Relaxed structures: Pm-3m VTc(111) on Fm-3m Au(111)

4 cells of VTc(111) on 9 of Au(111), with [01-1] along [10-1]; the film is strained by +2.7% and +2.7% in the plane and −2.1% along its normal. The learned potential PET-MAD placed the film on the substrate, for up to three pairs of terminations. DFT then relaxed up to 6 Å on each side of the interface, with the rest of the substrate held and the rest of the film rigid, and the same atoms of each slab alone.

The interface (45 Au, 28 Tc and 28 V atoms), relaxed in r2SCAN+rVV10:
101
Lattice="8.722 0 0 -4.361 7.5535 0 0 0 35.84" pbc="T T F"
Au 0.001 1.676 6.803
Au 2.909 1.676 6.803
Au 5.816 1.676 6.803
Au -1.452 4.194 6.803
Au 1.455 4.194 6.803
Au 4.362 4.194 6.803
Au -2.906 6.712 6.803
Au 0.001 6.712 6.803
Au 2.909 6.712 6.803
Au 1.454 2.514 9.231
Au 4.361 2.514 9.231
Au 7.269 2.514 9.231
Au 0 5.032 9.231
Au 2.907 5.032 9.231
Au 5.815 5.032 9.231
Au -1.454 7.55 9.231
Au 1.454 7.55 9.231
Au 4.361 7.55 9.231
Au 1.454 0.839 11.602
Au 4.361 0.839 11.602
Au 7.268 0.839 11.602
Au 0 3.357 11.602
Au 2.907 3.357 11.602
Au 5.815 3.357 11.602
Au -1.454 5.875 11.602
Au 1.454 5.875 11.602
Au 4.361 5.875 11.602
Au 0.014 1.672 13.771
Au 3.005 1.549 13.918
Au 5.727 1.534 13.948
Au -1.374 4.345 13.947
Au 1.399 4.34 13.941
Au -2.746 6.696 13.918
Au 2.76 6.69 13.941
Au 4.377 4.187 14.038
Au 0.046 6.692 15.665
Au -1.438 2.512 15.968
Au 1.5 2.515 15.958
Au -4.332 7.52 15.958
Au 4.378 2.406 16.44
Au -2.799 5.082 16.44
Au 2.884 5.053 16.463
Au 2.31 0.349 17.425
Au 6.444 0.341 17.418
Au 0.022 4.327 17.416
V 2.346 3.009 18.397
V 6.415 3.015 18.384
V 4.386 6.541 18.397
V 0.012 6.712 18.448
Tc 0.001 1.682 19.026
Tc 4.372 1.687 19.143
Tc -2.178 5.448 19.143
Tc 2.198 5.449 19.138
V 2.176 0.427 20.049
V 6.594 0.427 20.04
V 0.024 4.154 20.04
V 4.383 4.188 19.98
Tc 2.185 2.934 20.803
Tc 6.554 2.935 20.805
Tc 0.01 6.713 20.824
Tc 4.37 6.719 20.803
V 0.012 1.676 21.653
V 4.376 1.684 21.703
V -2.174 5.446 21.703
V 2.195 5.451 21.704
Tc 2.179 0.425 22.508
Tc 6.545 0.424 22.508
Tc 0.002 4.198 22.508
Tc 4.36 4.201 22.497
V 2.185 2.937 23.357
V 6.55 2.937 23.355
V 0.003 6.717 23.358
V 4.367 6.717 23.357
Tc -0.013 1.691 24.212
Tc 4.348 1.691 24.212
Tc -2.194 5.468 24.212
Tc 2.167 5.468 24.212
V 2.167 0.431 25.076
V 6.528 0.431 25.076
V -0.013 4.208 25.076
V 4.348 4.208 25.076
Tc 2.168 2.949 25.902
Tc 6.529 2.949 25.902
Tc -0.013 6.726 25.902
Tc 4.348 6.726 25.902
V -0.014 1.691 26.792
V 4.347 1.691 26.792
V -2.195 5.468 26.792
V 2.166 5.468 26.792
Tc 2.17 0.43 27.62
Tc 6.531 0.43 27.62
Tc -0.011 4.207 27.62
Tc 4.35 4.207 27.62
V 2.172 2.947 28.35
V 6.533 2.947 28.35
V -0.009 6.724 28.35
V 4.352 6.724 28.35
Tc -0.003 1.683 29.056
Tc 4.358 1.683 29.056
Tc -2.184 5.46 29.056
Tc 2.177 5.46 29.056

The strained slab of Pm-3m VTc(111) alone (28 Tc and 28 V atoms), relaxed in r2SCAN+rVV10:
56
Lattice="8.722 0 0 -4.361 7.5535 0 0 0 24" pbc="T T F"
V 2.208 2.93 6.715
V 6.57 2.93 6.715
V 0.028 6.707 6.715
V 4.389 6.707 6.715
Tc 0.038 1.666 7.418
Tc 4.399 1.666 7.418
Tc -2.142 5.442 7.418
Tc 2.219 5.442 7.418
V 2.228 0.402 8.106
V 6.589 0.402 8.106
V 0.047 4.178 8.106
V 4.408 4.178 8.106
Tc 2.213 2.928 9.024
Tc 6.574 2.928 9.024
Tc 0.032 6.705 9.024
Tc 4.393 6.705 9.024
V 0.026 1.672 9.862
V 4.387 1.672 9.862
V -2.154 5.449 9.862
V 2.207 5.449 9.862
Tc 2.201 0.417 10.703
Tc 6.562 0.417 10.703
Tc 0.021 4.193 10.703
Tc 4.382 4.193 10.703
V 2.196 2.938 11.562
V 6.557 2.938 11.562
V 0.015 6.714 11.562
V 4.377 6.714 11.562
Tc 0.004 1.685 12.412
Tc 4.366 1.685 12.412
Tc -2.176 5.462 12.412
Tc 2.185 5.462 12.412
V 2.185 0.426 13.276
V 6.546 0.426 13.276
V 0.004 4.202 13.276
V 4.365 4.202 13.276
Tc 2.186 2.943 14.102
Tc 6.547 2.943 14.102
Tc 0.005 6.72 14.102
Tc 4.366 6.72 14.102
V 0.004 1.685 14.993
V 4.365 1.685 14.993
V -2.177 5.462 14.993
V 2.184 5.462 14.993
Tc 2.188 0.424 15.821
Tc 6.548 0.424 15.821
Tc 0.007 4.201 15.821
Tc 4.368 4.201 15.821
V 2.189 2.942 16.551
V 6.55 2.942 16.551
V 0.009 6.718 16.551
V 4.37 6.718 16.551
Tc 0.014 1.678 17.257
Tc 4.375 1.678 17.257
Tc -2.166 5.455 17.257
Tc 2.195 5.455 17.257

The interface (45 Au, 28 Tc and 28 V atoms), relaxed in r2SCAN+rVV10:
101
Lattice="8.722 0 0 -4.361 7.5535 0 0 0 35.84" pbc="T T F"
Au 0.001 1.676 6.768
Au 2.909 1.676 6.768
Au 5.816 1.676 6.768
Au -1.452 4.194 6.768
Au 1.455 4.194 6.768
Au 4.362 4.194 6.768
Au -2.906 6.712 6.768
Au 0.001 6.712 6.768
Au 2.909 6.712 6.768
Au 1.454 2.514 9.195
Au 4.361 2.514 9.195
Au 7.269 2.514 9.195
Au 0 5.032 9.195
Au 2.907 5.032 9.195
Au 5.815 5.032 9.195
Au -1.454 7.55 9.195
Au 1.454 7.55 9.195
Au 4.361 7.55 9.195
Au 1.454 0.839 11.567
Au 4.361 0.839 11.567
Au 7.268 0.839 11.567
Au 0 3.357 11.567
Au 2.907 3.357 11.567
Au 5.815 3.357 11.567
Au -1.454 5.875 11.567
Au 1.454 5.875 11.567
Au 4.361 5.875 11.567
Au 1.464 4.194 13.761
Au 2.956 1.624 13.866
Au -1.48 4.15 13.934
Au 4.435 4.179 13.874
Au 0.027 6.763 13.929
Au -0.012 1.633 13.954
Au 5.884 1.639 13.991
Au 2.943 6.747 13.957
Au -2.876 6.695 14.083
Au 0.059 5.014 16.05
Au 1.559 2.562 16.051
Au 2.924 4.927 16.062
Au 4.467 2.442 16.221
Au 8.652 0.046 16.539
Au 2.933 0.052 16.567
Au 5.783 4.968 16.573
Au -1.037 2.74 17.165
Au 1.472 7.11 17.164
Tc 1.309 1.642 18.488
Tc -0.927 5.582 18.474
Tc 3.605 5.622 18.49
Tc 5.557 1.85 18.569
V 1.3 4.302 19.042
V 7.823 0.535 19.133
V 3.459 0.502 19.2
V 5.668 4.335 19.211
Tc -0.864 3.043 20.018
Tc 3.458 3.055 20.019
Tc 1.307 6.807 20.017
Tc -3.054 6.817 20.069
V 1.285 1.8 20.831
V -0.87 5.556 20.841
V 3.457 5.567 20.832
V 5.643 1.794 20.87
Tc 3.469 0.533 21.713
Tc 7.816 0.54 21.704
Tc 1.278 4.315 21.673
Tc 5.648 4.309 21.715
V -0.897 3.052 22.537
V 3.449 3.061 22.519
V -3.083 6.833 22.519
V 1.283 6.83 22.538
Tc 1.282 1.8 23.38
Tc 5.641 1.796 23.392
Tc -0.897 5.57 23.383
Tc 3.458 5.569 23.381
V 3.447 0.545 24.236
V 7.808 0.545 24.236
V 1.266 4.322 24.236
V 5.627 4.322 24.236
Tc -0.914 3.062 25.096
Tc 3.447 3.062 25.096
Tc -3.094 6.839 25.096
Tc 1.267 6.839 25.096
V 1.266 1.802 25.915
V 5.627 1.802 25.915
V -0.914 5.579 25.915
V 3.447 5.579 25.915
Tc 3.447 0.543 26.782
Tc 7.808 0.543 26.782
Tc 1.266 4.32 26.782
Tc 5.628 4.32 26.782
V -0.914 3.064 27.689
V 3.447 3.064 27.689
V -3.094 6.841 27.689
V 1.267 6.841 27.689
Tc 1.266 1.802 28.36
Tc 5.627 1.802 28.36
Tc -0.914 5.579 28.36
Tc 3.447 5.579 28.36
V 3.449 0.548 29.083
V 7.809 0.548 29.083
V 1.268 4.325 29.083
V 5.629 4.325 29.083

The strained slab of Pm-3m VTc(111) alone (28 Tc and 28 V atoms), relaxed in r2SCAN+rVV10:
56
Lattice="8.722 0 0 -4.361 7.5535 0 0 0 24" pbc="T T F"
Tc 1.332 1.768 6.717
Tc 5.693 1.768 6.717
Tc -0.848 5.544 6.717
Tc 3.513 5.544 6.717
V 3.472 0.534 7.416
V 7.833 0.534 7.416
V 1.292 4.31 7.416
V 5.653 4.31 7.416
Tc -0.858 3.034 8.134
Tc 3.503 3.034 8.134
Tc -3.039 6.81 8.134
Tc 1.322 6.81 8.134
V 1.313 1.78 8.985
V 5.674 1.78 8.985
V -0.867 5.557 8.985
V 3.494 5.557 8.985
Tc 3.488 0.524 9.848
Tc 7.849 0.524 9.848
Tc 1.308 4.301 9.848
Tc 5.669 4.301 9.848
V -0.877 3.045 10.706
V 3.484 3.045 10.706
V -3.057 6.821 10.706
V 1.304 6.821 10.706
Tc 1.308 1.783 11.555
Tc 5.669 1.783 11.555
Tc -0.872 5.56 11.555
Tc 3.489 5.56 11.555
V 3.474 0.533 12.409
V 7.835 0.533 12.409
V 1.293 4.31 12.409
V 5.654 4.31 12.409
Tc -0.887 3.05 13.27
Tc 3.474 3.05 13.27
Tc -3.067 6.827 13.27
Tc 1.294 6.827 13.27
V 1.293 1.791 14.088
V 5.654 1.791 14.088
V -0.887 5.567 14.088
V 3.474 5.567 14.088
Tc 3.474 0.531 14.955
Tc 7.835 0.531 14.955
Tc 1.294 4.308 14.955
Tc 5.655 4.308 14.955
V -0.887 3.053 15.863
V 3.474 3.053 15.863
V -3.067 6.829 15.863
V 1.294 6.829 15.863
Tc 1.294 1.79 16.534
Tc 5.655 1.79 16.534
Tc -0.887 5.567 16.534
Tc 3.474 5.567 16.534
V 3.476 0.537 17.256
V 7.837 0.537 17.256
V 1.295 4.313 17.256
V 5.656 4.313 17.256
